Relaxed structures: I4/mmm In(001) on I41/a CaWO4(001)

5 cells of In(001) on 2 of CaWO4(001), with [2-10] along [110]; the film is strained by −0.1% and −0.1% in the plane and +0.6% along its normal. The learned potential PET-MAD placed the film on the substrate, for up to three pairs of terminations. DFT then relaxed up to 6 Å on each side of the interface, with the rest of the substrate held and the rest of the film rigid, and the same atoms of each slab alone.

The interface (Ca14In25O56W14), relaxed in r2SCAN+rVV10:
109
Lattice="5.2217 5.2217 0 -5.2217 5.2217 0 0 0 44.8" pbc="T T F"
O -0.893 1.166 6.923
O 0.888 4.069 6.922
O -0.893 6.388 6.923
O 0.888 9.291 6.922
W -0.005 0.004 7.907
Ca 2.607 2.612 7.931
W -0.005 5.226 7.907
Ca 2.607 7.833 7.931
O -1.293 4.314 8.807
O 3.929 4.314 8.807
O -3.935 6.133 8.809
O 1.287 6.133 8.809
O -1.254 1.751 9.721
O 1.252 3.473 9.723
O -1.254 6.973 9.721
O 1.252 8.695 9.723
W -0.001 2.611 10.67
Ca -2.612 5.222 10.662
Ca 2.609 5.222 10.662
W -0.001 7.832 10.67
O 0.816 1.363 11.649
O -0.818 3.86 11.649
O 0.816 6.584 11.649
O -0.818 9.082 11.649
O -3.429 3.871 12.534
O 1.793 3.87 12.534
O -1.793 6.573 12.534
O 3.429 6.573 12.534
Ca 0 0 13.512
W -2.611 2.611 13.512
W 2.611 2.611 13.512
Ca 0 5.222 13.512
O 1.351 1.793 14.49
O -1.351 3.429 14.49
O 1.351 7.014 14.49
O -1.351 8.651 14.49
O -3.871 4.404 15.349
O 1.351 4.404 15.349
O -1.351 6.04 15.349
O 3.87 6.04 15.349
Ca 0 2.611 16.327
W -2.611 5.222 16.327
W 2.611 5.222 16.327
Ca 0 7.833 16.327
O -1.793 3.962 17.305
O 3.429 3.962 17.305
O -3.429 6.481 17.305
O 1.793 6.481 17.305
O -0.818 1.26 18.163
O 0.818 3.962 18.163
O -0.818 6.481 18.163
O 0.818 9.184 18.163
W 0 0 19.141
Ca -2.611 2.611 19.141
Ca 2.611 2.611 19.141
W 0 5.222 19.141
O -1.26 4.404 20.119
O 3.962 4.403 20.119
O -3.962 6.04 20.119
O 1.26 6.04 20.119
O -1.231 1.784 20.977
O 1.23 3.44 20.976
O -1.225 7.007 20.986
O 1.224 8.659 20.985
W -0.001 2.613 21.971
Ca -2.611 5.224 21.954
Ca 2.61 5.224 21.954
W -0.001 7.835 21.989
O 0.894 1.384 22.928
O -0.895 3.844 22.928
O 0.901 6.604 22.942
O -0.902 9.067 22.942
O -3.552 3.916 23.757
O 1.682 3.923 23.765
O -1.671 6.536 23.759
O 3.537 6.527 23.768
W -2.596 7.846 24.621
W 2.595 7.829 24.622
Ca 0.006 0.025 24.74
Ca -0.007 5.206 24.743
O 1.494 1.761 25.649
O -1.496 3.472 25.65
O 1.449 6.982 25.675
O -1.455 8.699 25.675
In -2.644 5.303 28.312
In -0.624 1.101 28.413
In 0.553 4.266 28.414
In 1.495 7.4 28.363
In -1.55 8.412 28.363
In 1.524 2.166 30.807
In -1.611 3.218 30.806
In 2.562 5.305 30.889
In -0.568 6.307 30.89
In 0.47 9.52 30.89
In 1.948 3.768 33.584
In -1.185 4.812 33.584
In -4.318 5.856 33.584
In 2.992 6.901 33.584
In -0.141 7.945 33.584
In -0.143 2.715 35.93
In -3.276 3.76 35.93
In 4.035 4.804 35.93
In 0.901 5.848 35.93
In -2.231 6.893 35.93
In 1.946 3.762 38.295
In -1.187 4.807 38.295
In -4.32 5.851 38.295
In 2.99 6.895 38.295
In -0.143 7.94 38.295

The strained slab of I4/mmm In(001) alone (In25), relaxed in r2SCAN+rVV10:
25
Lattice="5.2217 5.2217 0 -5.2217 5.2217 0 0 0 23.04" pbc="T T F"
In -0.388 1.123 6.459
In 0.656 4.256 6.459
In -2.477 5.3 6.459
In 1.7 7.389 6.459
In -1.433 8.433 6.459
In 1.7 2.167 8.943
In -1.433 3.211 8.943
In 2.745 5.3 8.943
In -0.388 6.344 8.943
In 0.656 9.477 8.943
In -0.385 1.121 11.52
In 0.659 4.254 11.52
In -2.474 5.298 11.52
In 1.703 7.387 11.52
In -1.43 8.431 11.52
In 1.701 2.158 13.867
In -1.432 3.202 13.867
In 2.746 5.29 13.867
In -0.387 6.335 13.867
In 0.657 9.468 13.867
In -0.387 1.116 16.231
In 0.657 4.249 16.231
In -2.476 5.293 16.231
In 1.701 7.382 16.231
In -1.432 8.426 16.231
